Relaxed structures: P63mc ZnO(11-20) on Pnna BiTaO4(010)

1 cell of ZnO(11-20) on 1 of BiTaO4(010), with [0001] along [001]; the film is strained by +0.6% and −4.6% in the plane and +2.2% along its normal. The learned potential PET-MAD placed the film on the substrate, for up to three pairs of terminations. DFT then relaxed up to 6 Å on each side of the interface, with the rest of the substrate held and the rest of the film rigid, and the same atoms of each slab alone.

The interface (8 Bi, 60 O, 8 Ta and 28 Zn atoms), relaxed in r2SCAN+rVV10:
104
Lattice="4.963 0 0 0 5.6338 0 0 0 60.48" pbc="T T F"
Bi 3.577 4.12 7.607
O 4.352 2.3 8.191
O 0.301 4.998 8.333
O 2.445 0.697 9.439
O 2.577 3.676 9.415
Ta 3.711 1.939 9.992
Ta 1.134 4.866 10.075
O 0.056 3.455 10.706
O 4.94 0.692 10.754
O 2.872 2.343 11.759
O 2.021 5.131 11.859
Bi 1.36 1.409 12.956
Bi 3.603 4.225 12.956
O 2.92 0.492 14.099
O 2.043 3.309 14.099
O 0.035 2.023 15.25
O 4.928 4.84 15.25
Ta 3.722 0.765 15.895
Ta 1.241 3.582 15.895
O 2.446 2.023 16.54
O 2.517 4.84 16.54
O 4.525 0.492 17.69
O 0.438 3.309 17.69
Bi 1.121 1.409 18.834
Bi 3.842 4.225 18.834
O 4.525 2.325 19.977
O 0.438 5.142 19.977
O 2.446 0.793 21.128
O 2.517 3.61 21.128
Ta 3.722 2.052 21.773
Ta 1.241 4.869 21.773
O 0.035 0.793 22.418
O 4.928 3.61 22.418
O 2.92 2.325 23.568
O 2.043 5.142 23.568
Bi 1.36 1.409 24.712
Bi 3.603 4.225 24.712
O 3.001 0.521 25.805
O 1.978 3.372 25.847
O 0.275 1.746 27.12
O 4.683 4.524 27.099
Ta 3.805 0.627 27.607
Ta 1.245 3.479 27.744
O 2.696 2.117 28.089
O 2.164 5.094 28.278
O 4.384 0.383 29.508
O 0.726 3.092 29.553
Bi 1.452 0.93 29.91
O 3.291 3.348 31.416
Zn 1.392 3.466 31.43
Zn 3.926 5.119 31.392
O 0.885 5.304 31.652
O 3.388 0.526 33.013
Zn 3.849 2.44 33.001
O 0.865 2.463 33.037
Zn 1.44 0.614 33.25
O 3.364 3.341 34.702
Zn 1.393 3.363 34.706
Zn 3.869 5.236 34.691
O 0.874 5.242 34.788
O 3.372 0.527 36.355
Zn 1.402 0.552 36.408
O 0.883 2.434 36.356
Zn 3.871 2.425 36.351
Zn 1.389 3.341 38.014
O 3.361 3.339 38.013
O 0.879 5.234 38.014
Zn 3.871 5.232 38.014
Zn 1.389 0.524 39.665
O 3.361 0.522 39.664
O 0.879 2.417 39.666
Zn 3.871 2.415 39.665
Zn 1.389 3.341 41.317
O 3.361 3.339 41.316
O 0.879 5.234 41.317
Zn 3.871 5.232 41.316
Zn 1.389 0.524 42.968
O 3.361 0.522 42.967
O 0.879 2.417 42.968
Zn 3.871 2.415 42.968
Zn 1.389 3.341 44.619
O 3.361 3.339 44.619
O 0.879 5.234 44.62
Zn 3.871 5.232 44.619
Zn 1.389 0.524 46.271
O 3.361 0.522 46.27
O 0.879 2.417 46.271
Zn 3.871 2.415 46.27
Zn 1.389 3.341 47.922
O 3.361 3.339 47.921
O 0.879 5.234 47.922
Zn 3.871 5.232 47.922
Zn 1.396 0.54 49.548
Zn 3.878 2.4 49.549
O 3.37 0.509 49.579
O 0.889 2.433 49.581
O 3.357 3.325 51.204
O 0.875 5.255 51.205
Zn 1.389 3.374 51.26
Zn 3.871 5.205 51.262
Zn 1.515 0.737 52.641
Zn 3.998 2.211 52.642
O 3.351 0.473 52.888
O 0.87 2.477 52.889

The strained slab of P63mc ZnO(11-20) alone (28 O and 28 Zn atoms), relaxed in r2SCAN+rVV10:
56
Lattice="4.963 0 0 0 5.6338 0 0 0 34.56" pbc="T T F"
O 3.347 3.286 6.537
O 0.864 5.291 6.536
Zn 1.511 3.55 6.785
Zn 3.992 5.026 6.787
O 3.352 0.507 8.224
Zn 1.383 0.554 8.164
O 0.87 2.435 8.222
Zn 3.865 2.386 8.164
O 3.365 3.326 9.844
O 0.884 5.247 9.843
Zn 1.389 3.354 9.879
Zn 3.871 5.217 9.879
Zn 1.382 0.523 11.498
O 3.358 0.523 11.51
O 0.878 2.414 11.508
Zn 3.864 2.412 11.496
Zn 1.389 3.338 13.148
O 3.361 3.337 13.148
O 0.879 5.232 13.149
Zn 3.871 5.229 13.148
Zn 1.389 0.522 14.8
O 3.361 0.52 14.799
O 0.879 2.415 14.8
Zn 3.871 2.413 14.799
Zn 1.389 3.338 16.451
O 3.361 3.337 16.451
O 0.879 5.232 16.451
Zn 3.871 5.229 16.451
Zn 1.389 0.522 18.103
O 3.361 0.52 18.102
O 0.879 2.415 18.103
Zn 3.871 2.413 18.102
Zn 1.389 3.338 19.754
O 3.361 3.337 19.753
O 0.879 5.232 19.754
Zn 3.871 5.229 19.754
Zn 1.389 0.522 21.405
O 3.361 0.52 21.404
O 0.879 2.415 21.405
Zn 3.871 2.413 21.405
Zn 1.389 3.338 23.057
O 3.361 3.337 23.056
O 0.879 5.232 23.057
Zn 3.871 5.229 23.056
Zn 1.397 0.537 24.683
O 3.371 0.507 24.714
O 0.89 2.43 24.715
Zn 3.878 2.398 24.684
O 3.357 3.322 26.338
O 0.875 5.252 26.34
Zn 1.39 3.371 26.395
Zn 3.871 5.202 26.396
Zn 1.515 0.734 27.775
Zn 3.999 2.209 27.777
O 3.351 0.47 28.022
O 0.87 2.474 28.024
